Relaxed point defects in AgGaTeS (Cc)

Each is one defect in a periodic cell, named by the atoms that it adds and removes. Nearby atoms may have rearranged, and its site needn't be the most stable one. Unless it was free, the lattice is the bulk crystal's, which may come from another functional.

Mn in place of one Ga atom (Ag12Ga11MnS12Te12, charge +2, atomic moments summing to 2.4 μB), loosely relaxed in r2SCAN+rVV10:
48
Lattice="4.0274 8.545 -5.5661 -4.0274 8.545 5.5661 8.7504 -4.2725 5.5772" pbc="T T T"
Te 4.357 7.477 -4.122
Mn 2.437 11.946 -2.763
Ga 6.587 7.621 -2.745
S 2.192 5.158 -1.399
Te 6.608 5.39 -1.387
Te 2.341 9.656 -1.386
S 6.409 9.441 -1.321
S 2.109 13.715 -1.296
Ag 0.018 1.315 0.019
Ga 0.341 5.232 -0.05
Ga 8.82 5.214 0.015
Ag 4.233 5.576 0.031
Ga 4.541 9.483 0.044
Ga 0.268 13.781 0.072
S 0.211 3.419 1.35
Te 4.583 3.167 1.395
S 8.653 3.393 1.429
Te 0.363 7.427 1.392
Te 8.922 7.412 1.415
S 4.418 7.65 1.441
Te 4.601 11.718 1.407
S 0.149 11.915 1.424
Ag 6.483 -1.333 2.809
Ag 2.201 2.951 2.808
Ag 10.709 3 2.834
Ga 6.782 3.324 2.795
Ag -2 7.196 2.812
Ag 6.539 7.247 2.757
Ga 2.568 7.605 2.819
Ag 2.225 11.524 2.825
Ga -1.705 11.85 2.796
Ga 6.828 11.875 2.789
Te 6.849 1.098 4.183
S 6.642 5.162 4.191
Te 2.568 5.377 4.182
S 2.39 9.432 4.218
Te -1.657 9.618 4.168
Te 6.854 9.646 4.177
S 6.66 13.68 4.227
Ag 4.459 1.264 5.612
Ga 4.789 5.222 5.576
Ag 8.708 5.539 5.603
Ag 0.185 5.588 5.585
Ga 0.545 9.486 5.599
Ag 4.488 9.833 5.592
S 4.659 3.381 6.984
Te 4.839 7.433 6.975
S 0.377 7.655 7.001

Mn in place of one Ga atom (Ag12Ga11MnS12Te12, atomic moments summing to 3.8 μB), loosely relaxed in r2SCAN+rVV10:
48
Lattice="4.0274 8.545 -5.5661 -4.0274 8.545 5.5661 8.7504 -4.2725 5.5772" pbc="T T T"
Te 4.362 7.475 -4.14
Mn 2.457 11.997 -2.778
Ga 6.582 7.609 -2.744
S 2.19 5.173 -1.422
Te 6.625 5.384 -1.404
Te 2.409 9.698 -1.361
S 6.42 9.427 -1.337
S 2.081 13.726 -1.268
Ga 0.343 5.221 -0.058
Ga 8.802 5.257 0.038
Ag 4.25 5.555 0.005
Ga 4.561 9.439 0.042
Ag 0.002 9.81 -0.001
Ga 0.239 13.784 0.078
S 0.228 3.412 1.326
Te 4.613 3.146 1.395
S 8.648 3.405 1.433
Te 0.369 7.405 1.377
Te 8.886 7.408 1.433
S 4.406 7.619 1.448
Te 4.623 11.679 1.387
S 0.127 11.912 1.427
Ag 6.484 -1.294 2.819
Ag 2.217 2.945 2.794
Ga 6.803 3.327 2.812
Ag -1.996 7.187 2.811
Ag 6.508 7.237 2.791
Ga 2.554 7.582 2.819
Ag 2.231 11.509 2.785
Ga -1.724 11.855 2.787
Ga 6.805 11.872 2.817
Ag 10.721 3.057 2.852
Te 6.853 1.128 4.192
S 6.633 5.152 4.224
Te 2.589 5.372 4.19
S 2.384 9.425 4.21
Te -1.646 9.637 4.16
Te 6.84 9.666 4.194
S 6.633 13.702 4.221
Ag 8.748 -2.963 5.554
Ag 4.465 1.253 5.632
Ga 4.783 5.198 5.605
Ag 0.184 5.574 5.582
Ga 0.543 9.484 5.594
Ag 4.466 9.862 5.59
S 4.641 3.376 7.017
Te 4.834 7.421 6.958
S 0.372 7.656 6.997

Mn in place of one Ga atom (Ag12Ga11MnS12Te12, charge -2, atomic moments summing to 3.8 μB), loosely relaxed in r2SCAN+rVV10:
48
Lattice="4.0274 8.545 -5.5661 -4.0274 8.545 5.5661 8.7504 -4.2725 5.5772" pbc="T T T"
Te 4.349 7.514 -4.154
Ga 6.525 7.632 -2.752
Mn 2.479 11.955 -2.798
Te 6.598 5.362 -1.475
S 2.192 5.183 -1.42
Te 2.399 9.65 -1.381
S 2.202 13.735 -1.362
S 6.422 9.425 -1.313
Ga 0.379 5.218 -0.01
Ga 8.734 5.26 0.031
Ag 4.266 5.566 -0.013
Ga 4.521 9.429 0.026
Ag 0.028 9.818 0.008
Ga 0.398 13.832 0.025
S 0.273 3.396 1.311
Te 4.619 3.171 1.414
S 8.624 3.38 1.416
Te 0.361 7.413 1.401
Te 4.599 11.679 1.363
S 0.114 11.942 1.388
Te 8.889 7.381 1.458
S 4.415 7.616 1.46
Ag 2.188 11.437 2.735
Ag 2.233 2.957 2.819
Ag 10.7 3.028 2.831
Ga 6.806 3.326 2.821
Ag 6.513 7.262 2.821
Ga 2.546 7.583 2.812
Ga 6.764 11.839 2.809
Ga -1.69 11.856 2.798
Ag 6.515 -1.29 2.853
Te 6.875 1.139 4.214
S 6.642 5.153 4.237
Te 2.576 5.383 4.216
S 2.377 9.413 4.226
Te -1.651 9.65 4.186
Te 6.89 9.676 4.225
S 6.578 13.673 4.206
Ag 8.681 -2.944 5.52
Ga 4.783 5.199 5.602
Ag 0.176 5.625 5.633
Ga 0.526 9.478 5.62
Ag 4.48 9.84 5.573
Ag 4.482 1.207 5.655
S 4.608 3.374 7.002
Te 4.84 7.415 6.965
S 0.373 7.678 7.069
Ag 6.7 2.972 8.39

Mn in place of one Ga atom (Ag12Ga11MnS12Te12, charge -1, atomic moments summing to 4.5 μB), loosely relaxed in r2SCAN+rVV10:
48
Lattice="4.0274 8.545 -5.5661 -4.0274 8.545 5.5661 8.7504 -4.2725 5.5772" pbc="T T T"
Te 4.356 7.483 -4.147
Ga 6.557 7.619 -2.758
Mn 2.445 11.986 -2.755
S 2.196 5.184 -1.413
Te 6.617 5.374 -1.442
Te 2.394 9.653 -1.376
S 6.409 9.417 -1.328
S 2.132 13.794 -1.269
Ga 0.376 5.205 -0.008
Ga 8.776 5.248 0.025
Ag 4.268 5.565 0.002
Ga 4.522 9.429 0.024
Ag 0.024 9.819 0.007
Ga 0.308 13.824 0.062
S 0.244 3.388 1.323
Te 4.62 3.16 1.41
S 8.632 3.384 1.41
Te 0.351 7.402 1.395
Te 8.867 7.376 1.432
Te 4.621 11.669 1.37
S 0.128 11.94 1.406
S 4.396 7.621 1.464
Ag 6.498 -1.28 2.836
Ag 2.225 2.946 2.803
Ag 10.703 3.029 2.825
Ga 6.813 3.32 2.821
Ag 6.5 7.23 2.804
Ga 2.53 7.578 2.813
Ag 2.224 11.48 2.757
Ga -1.7 11.873 2.795
Ga 6.784 11.852 2.812
Te 6.881 1.135 4.219
S 6.643 5.144 4.238
Te 2.59 5.377 4.201
S 2.382 9.42 4.213
Te -1.636 9.669 4.163
Te 6.871 9.66 4.199
S 6.611 13.687 4.204
Ag 8.716 -2.966 5.529
Ag 4.476 1.217 5.632
Ga 4.786 5.197 5.605
Ag 0.206 5.596 5.617
Ga 0.536 9.502 5.598
Ag 4.477 9.839 5.572
S 4.615 3.367 6.999
Te 4.847 7.415 6.97
S 0.379 7.691 7.022
Ag 6.703 2.972 8.378

Mn in place of one Ga atom (Ag12Ga11MnS12Te12, charge +1, atomic moments summing to 3.1 μB), relaxed in r2SCAN+rVV10:
48
Lattice="4.0274 8.545 -5.5661 -4.0274 8.545 5.5661 8.7504 -4.2725 5.5772" pbc="T T T"
Te 4.369 7.478 -4.12
Mn 2.441 11.979 -2.772
Ag 1.984 7.294 -2.717
Ga 6.601 7.6 -2.746
S 2.196 5.153 -1.408
Te 6.625 5.384 -1.384
Te 2.34 9.692 -1.372
S 6.409 9.423 -1.327
S 2.082 13.738 -1.294
Ga 0.347 5.209 -0.055
Ag 0.003 1.312 0.012
Ga 8.827 5.212 0.035
Ag 4.242 5.564 0.024
Ga 4.543 9.479 0.039
Ga 0.243 13.795 0.069
Te 4.609 3.156 1.399
S 0.236 3.411 1.354
S 8.669 3.387 1.447
Te 0.37 7.415 1.377
Te 8.912 7.408 1.423
S 4.408 7.642 1.435
Te 4.612 11.701 1.408
S 0.137 11.925 1.421
Ag 6.479 -1.323 2.811
Ag 2.234 2.948 2.818
Ga 6.803 3.324 2.807
Ag -1.995 7.208 2.802
Ag 6.523 7.248 2.754
Ga 2.565 7.599 2.819
Ag 2.219 11.527 2.81
Ga -1.719 11.847 2.783
Ga 6.828 11.87 2.803
Te 6.856 1.106 4.186
S 6.626 5.166 4.196
Te 2.567 5.378 4.185
S 2.382 9.431 4.207
Te -1.651 9.625 4.171
Te 6.836 9.658 4.178
S 6.65 13.688 4.226
Ag 4.459 1.262 5.607
Ga 4.782 5.221 5.589
Ag 8.695 5.538 5.605
Ag 0.171 5.565 5.575
Ga 0.55 9.482 5.603
Ag 4.464 9.862 5.584
S 4.653 3.374 6.983
Te 4.832 7.431 6.966
S 0.381 7.642 6.988
